Relaxed structures: F-43m GaP(110) on R-3c LaAlO3(10-14)

2 cells of GaP(110) on 1 of LaAlO3(10-14), with [001] along [1-210]; the film is strained by −1.6% and −1.7% in the plane and +1.0% along its normal. The learned potential PET-MAD placed the film on the substrate, for up to three pairs of terminations. DFT then relaxed up to 6 Å on each side of the interface, with the rest of the substrate held and the rest of the film rigid, and the same atoms of each slab alone.

The strained slab of F-43m GaP(110) alone (20 Ga and 20 P atoms), relaxed in r2SCAN+rVV10:
40
Lattice="5.3496 0 0 0 7.5583 0 0 0 32" pbc="T T F"
P 1.509 1.891 7.053
P 1.509 5.67 7.051
Ga 2.657 0.003 7.666
Ga 2.655 3.782 7.666
Ga 0.368 1.895 9.135
Ga 0.368 5.673 9.134
P 4.356 0.005 9.234
P 4.355 3.783 9.233
P 1.661 1.898 11.132
P 1.661 5.676 11.132
Ga 3.026 0.008 11.176
Ga 3.026 3.787 11.176
P 4.361 0.008 13.089
Ga 0.368 1.897 13.089
P 4.361 3.787 13.089
Ga 0.368 5.676 13.089
Ga 3.043 0.008 15.03
P 1.686 1.898 15.03
Ga 3.043 3.787 15.03
P 1.686 5.677 15.03
P 4.361 0.008 16.971
Ga 0.368 1.897 16.971
P 4.361 3.787 16.971
Ga 0.368 5.676 16.971
Ga 3.043 0.008 18.911
P 1.686 1.898 18.912
Ga 3.043 3.787 18.911
P 1.686 5.677 18.912
Ga 0.352 1.897 20.825
Ga 0.352 5.676 20.825
P 4.335 0.007 20.869
P 4.335 3.787 20.869
P 1.681 1.894 22.768
P 1.681 5.674 22.768
Ga 3.044 0.005 22.867
Ga 3.044 3.784 22.867
Ga 5.332 1.892 24.336
Ga 5.332 5.671 24.336
P 4.185 0.002 24.949
P 4.185 3.781 24.949

The interface (14 Al, 20 Ga, 14 La, 42 O and 20 P atoms), relaxed in r2SCAN+rVV10:
110
Lattice="5.3496 0 0 0 7.5583 0 0 0 51.2" pbc="T T F"
O 1.676 3.75 6.644
O 3.669 7.53 6.647
O 0.037 1.844 7.618
La 2.666 1.843 7.595
La 2.683 5.625 7.594
O 5.315 5.625 7.616
Al 0.211 3.741 7.736
Al 5.137 7.52 7.736
O 3.907 3.704 8.745
O 1.441 7.483 8.75
O 4.159 0.001 9.246
O 1.188 3.781 9.244
La 0.007 1.851 10.349
O 2.598 1.855 10.322
Al 2.676 3.744 10.328
O 2.753 5.633 10.323
La 5.341 5.63 10.349
Al 2.672 7.523 10.329
O 4.128 3.674 11.541
O 1.222 7.453 11.543
O 3.88 0.045 11.809
O 1.469 3.824 11.81
O 0.15 1.861 13.004
La 2.675 1.861 13.004
Al 0 3.75 13.004
La 2.675 5.64 13.004
O 5.199 5.64 13.004
Al 0 7.53 13.004
O 3.937 3.647 14.263
O 1.413 7.427 14.263
O 4.087 0.081 14.414
O 1.262 3.861 14.414
La 0 1.868 15.673
O 2.524 1.868 15.673
Al 2.675 3.758 15.673
La 0 5.647 15.673
O 2.825 5.647 15.673
Al 2.675 7.537 15.673
O 4.087 3.655 16.933
O 1.262 7.434 16.933
O 3.937 0.089 17.083
O 1.413 3.868 17.083
O 0.15 1.875 18.343
La 2.675 1.875 18.343
Al 0 3.765 18.343
La 2.675 5.654 18.343
O 5.199 5.654 18.343
Al 0 7.544 18.343
O 1.496 7.47 19.504
O 3.901 3.691 19.573
O 4.142 0.062 19.82
O 1.222 3.841 19.829
O 2.594 1.89 21.029
La 5.341 1.897 21.006
Al 2.682 3.772 21.044
O 2.751 5.656 21.029
La 5.324 5.661 20.997
Al 2.663 7.552 21.011
O 1.128 7.515 22.012
O 4.128 3.74 22.208
O 3.856 0.034 22.601
O 1.486 3.809 22.673
Al 0.19 7.555 23.533
Al 5.232 3.777 23.629
O 0.028 1.868 23.652
O 5.302 5.694 23.656
La 2.69 1.878 23.807
La 2.703 5.688 23.8
O 1.668 7.548 24.541
O 4.019 3.762 24.962
P 2.34 1.899 26.844
P 2.337 5.625 26.839
Ga 3.709 3.764 26.881
Ga 3.471 7.54 27.341
P 5.144 3.764 28.768
Ga 1.157 1.898 28.851
Ga 1.159 5.629 28.85
P 5.166 7.542 28.894
P 2.475 1.882 30.792
Ga 3.854 3.764 30.757
P 2.475 5.646 30.792
Ga 3.82 7.543 30.822
Ga 1.162 1.874 32.732
P 5.155 3.764 32.732
Ga 1.162 5.653 32.732
P 5.155 7.543 32.732
P 2.48 1.874 34.673
Ga 3.837 3.764 34.673
P 2.48 5.654 34.673
Ga 3.837 7.543 34.673
Ga 1.162 1.874 36.614
P 5.155 3.764 36.614
Ga 1.162 5.653 36.614
P 5.155 7.543 36.614
P 2.48 1.874 38.555
Ga 3.837 3.764 38.554
P 2.48 5.654 38.555
Ga 3.837 7.543 38.554
Ga 1.146 1.874 40.468
P 5.129 3.763 40.512
Ga 1.146 5.653 40.468
P 5.129 7.543 40.512
P 2.475 1.871 42.412
P 2.475 5.65 42.412
Ga 3.838 3.761 42.51
Ga 3.838 7.54 42.51
Ga 0.776 1.869 43.979
Ga 0.776 5.648 43.979
P 4.979 3.758 44.592
P 4.979 7.537 44.592

The interface (14 Al, 20 Ga, 14 La, 42 O and 20 P atoms), relaxed in r2SCAN+rVV10:
110
Lattice="5.3496 0 0 0 7.5583 0 0 0 51.2" pbc="T T F"
O 3.652 3.746 6.722
O 1.693 7.523 6.72
O 0.055 1.879 7.683
La 2.665 1.887 7.687
La 2.684 5.663 7.687
O 5.296 5.656 7.685
Al 5.129 3.759 7.807
Al 0.22 7.539 7.807
O 3.93 0.034 8.865
O 1.417 3.813 8.87
O 4.14 3.696 9.296
O 1.208 7.476 9.296
La 0.002 1.863 10.435
O 2.571 1.865 10.413
Al 2.689 3.753 10.419
O 2.78 5.645 10.412
La 5.347 5.641 10.436
Al 2.66 7.532 10.418
O 4.055 0.058 11.709
O 1.296 3.838 11.711
O 3.959 3.661 11.819
O 1.392 7.439 11.82
O 0.15 1.861 13.094
La 2.675 1.861 13.094
Al 0 3.75 13.094
La 2.675 5.64 13.094
O 5.199 5.64 13.094
Al 0 7.53 13.094
O 3.937 3.647 14.353
O 1.413 7.427 14.353
O 4.087 0.081 14.504
O 1.262 3.861 14.504
La 0 1.868 15.763
O 2.524 1.868 15.763
Al 2.675 3.758 15.763
La 0 5.647 15.763
O 2.825 5.647 15.763
Al 2.675 7.537 15.763
O 4.087 3.655 17.023
O 1.262 7.434 17.023
O 3.937 0.089 17.173
O 1.413 3.868 17.173
O 0.15 1.875 18.433
La 2.675 1.875 18.433
Al 0 3.765 18.433
La 2.675 5.654 18.433
O 5.199 5.654 18.433
Al 0 7.544 18.433
O 3.931 0.079 19.677
O 1.367 3.855 19.749
O 4.051 3.677 19.84
O 1.281 7.457 19.838
La 0.02 1.873 21.083
O 2.578 1.879 21.13
Al 2.65 3.761 21.135
La 0.01 5.649 21.098
O 2.787 5.638 21.129
Al 2.7 7.54 21.116
O 4.206 0.039 22.14
O 1.256 3.811 22.346
O 1.481 7.477 22.662
O 3.892 3.706 22.752
Al 5.154 7.537 23.627
O 0.088 1.828 23.743
Al 0.13 3.757 23.724
O 5.315 5.671 23.733
La 2.643 1.863 23.922
La 2.666 5.634 23.931
O 3.623 7.547 24.626
O 1.355 3.783 25.095
P 4.388 1.989 26.715
P 4.395 5.587 26.721
Ga 0.519 3.786 26.86
Ga 0.09 0.01 27.216
P 1.846 0.009 28.755
Ga 3.228 1.924 28.753
P 1.86 3.79 28.769
Ga 3.232 5.656 28.757
Ga 0.544 0.012 30.73
P 4.524 1.893 30.715
Ga 0.532 3.788 30.712
P 4.526 5.686 30.718
P 1.861 0.012 32.659
Ga 3.218 1.901 32.659
P 1.861 3.791 32.659
Ga 3.218 5.68 32.659
Ga 0.543 0.011 34.6
P 4.535 1.901 34.6
Ga 0.543 3.79 34.6
P 4.535 5.68 34.6
P 1.861 0.012 36.541
Ga 3.218 1.901 36.541
P 1.861 3.791 36.541
Ga 3.218 5.68 36.541
Ga 0.543 0.011 38.481
P 4.535 1.901 38.481
Ga 0.543 3.79 38.481
P 4.535 5.68 38.481
P 1.835 0.011 40.439
Ga 3.202 1.901 40.395
P 1.835 3.79 40.439
Ga 3.202 5.68 40.395
P 4.531 1.898 42.338
P 4.531 5.677 42.338
Ga 0.544 0.009 42.437
Ga 0.544 3.788 42.437
Ga 2.832 1.896 43.906
Ga 2.832 5.675 43.906
P 1.685 0.006 44.519
P 1.685 3.785 44.519
